Relaxed surfaces of ZnGa2Se4 (I-4)

Miller indices refer to the conventional cell with roughly a = 5.5 Å, c = 10.8 Å. A slab's termination, or an adsorbate's site, needn't be the most stable one. Unless it was free, the lattice is the bulk crystal's, which may come from another functional.

A (101) slab (6 Ga, 12 Se and 3 Zn atoms), relaxed in r2SCAN+rVV10 with the first 7 atoms held:
21
Lattice="5.5259 0 0 -2.7629 6.0985 0 0 0 27.534" pbc="T T F"
Se -1.436 5.553 11.896
Zn 2.763 3.595 12.551
Se 4.233 1.702 13.078
Ga 0 6.018 13.782
Se 1.436 4.22 14.518
Ga 0 2.343 15.014
Se 1.292 0.401 15.638
Se 1.432 1.924 6.862
Zn 0.327 0.279 8.075
Se -1.299 4.242 8.132
Ga 2.689 2.452 8.729
Se 4.117 0.682 9.68
Ga 0.023 4.816 10.054
Se 1.316 2.919 10.73
Se 4.111 3.035 16.877
Zn 2.73 1.137 17.444
Se 1.352 5.242 17.976
Ga -0.05 3.403 18.813
Ga -2.454 5.683 19.478
Se 1.458 1.652 19.554
Se -1.385 4.026 20.686

A (101) slab (6 Ga, 12 Se and 3 Zn atoms), relaxed in r2SCAN+rVV10 with the first 9 atoms held:
21
Lattice="5.5259 0 0 -2.7629 6.0985 0 0 0 28.1919" pbc="T T F"
Zn 2.763 3.595 11.369
Se 4.233 1.702 11.896
Ga 0 6.018 12.601
Se 1.436 4.22 13.337
Ga 0 2.343 13.833
Se 1.292 0.401 14.456
Se 4.09 3.049 15.641
Zn 2.763 1.092 16.296
Se 1.471 5.297 16.822
Se -1.378 4.26 7.033
Se 4.247 0.508 8.086
Ga 3.134 2.516 8.156
Ga 0.034 4.894 8.826
Se 1.265 2.884 9.59
Se -1.411 5.537 10.739
Ga 0.01 3.476 17.475
Se 1.465 1.718 18.302
Ga 2.703 5.995 18.771
Se -1.488 3.978 19.375
Zn 0.065 5.366 20.306
Se 4.584 0.497 20.907

A (103) slab (8 Ga, 16 Se and 4 Zn atoms), relaxed in r2SCAN+rVV10 with the first 12 atoms held:
28
Lattice="5.5259 0 0 -2.7629 9.9127 0 0 0 25.3761" pbc="T T F"
Ga 0 2.982 10.425
Se 1.436 4.857 10.927
Ga 0 6.783 11.182
Se 1.471 8.68 11.456
Zn 2.763 0.672 11.94
Se 4.09 2.696 12.345
Se -1.471 6.279 13.031
Ga 2.763 8.274 13.455
Se 1.436 0.236 13.958
Ga 0 2.162 14.213
Se 1.471 4.059 14.487
Zn 0 5.964 14.971
Se 1.495 5.714 6.795
Se 1.153 9.602 7.143
Ga 0.386 7.458 7.747
Se 4.235 3.332 8.37
Ga 3.015 1.306 8.511
Zn 2.672 5.25 8.82
Se -1.414 7.297 9.292
Se 1.229 0.915 9.99
Se 1.304 8.023 15.359
Se 4.058 1.68 16.041
Ga 2.694 3.668 16.596
Ga 3.056 7.625 16.944
Se -1.302 5.565 17.01
Zn 0.377 1.434 17.641
Se -1.592 9.212 18.279
Se 1.49 3.296 18.525

A (102) slab (12 Ga, 24 Se and 6 Zn atoms), relaxed in r2SCAN+rVV10 with the first 14 atoms held:
42
Lattice="5.5259 0 0 0 15.504 0 0 0 23.8569" pbc="T T F"
Se 4.233 15.385 10.845
Zn 2.763 1.843 10.947
Se 4.09 3.908 10.949
Se 4.055 7.556 10.922
Ga 2.763 9.595 10.947
Ga 2.763 13.471 10.947
Se 4.199 11.533 11.074
Se 1.471 5.664 12.783
Ga 0 3.75 12.885
Zn 0 7.626 12.885
Se 1.327 9.69 12.886
Se 1.292 13.338 12.86
Ga 0 15.378 12.885
Se 1.436 1.811 13.011
Se 3.892 15.49 6.419
Se 4.295 11.644 6.844
Se 4.32 7.728 6.878
Se 4.208 3.801 6.985
Ga 3.016 1.811 7.487
Ga 3.159 13.496 7.463
Zn 3.079 5.928 7.6
Ga 5.447 7.785 8.919
Se 1.499 9.62 8.882
Zn 5.462 11.503 8.925
Se 1.223 1.713 9.006
Ga 0.041 3.848 9.035
Se 1.355 13.656 9.014
Se 1.388 5.783 9.251
Se 4.14 11.433 14.623
Se 4.041 0.022 14.809
Se 4.062 3.6 14.777
Ga 2.728 9.377 14.841
Zn 2.79 13.433 14.81
Ga 2.693 5.663 14.925
Se 4.246 7.555 14.991
Ga 0.339 11.388 16.18
Zn 0.358 3.697 16.384
Ga 0.254 15.472 16.413
Se 1.433 9.492 16.848
Se 1.542 5.627 16.935
Se 1.4 13.411 16.9
Se 1.162 1.721 17.469
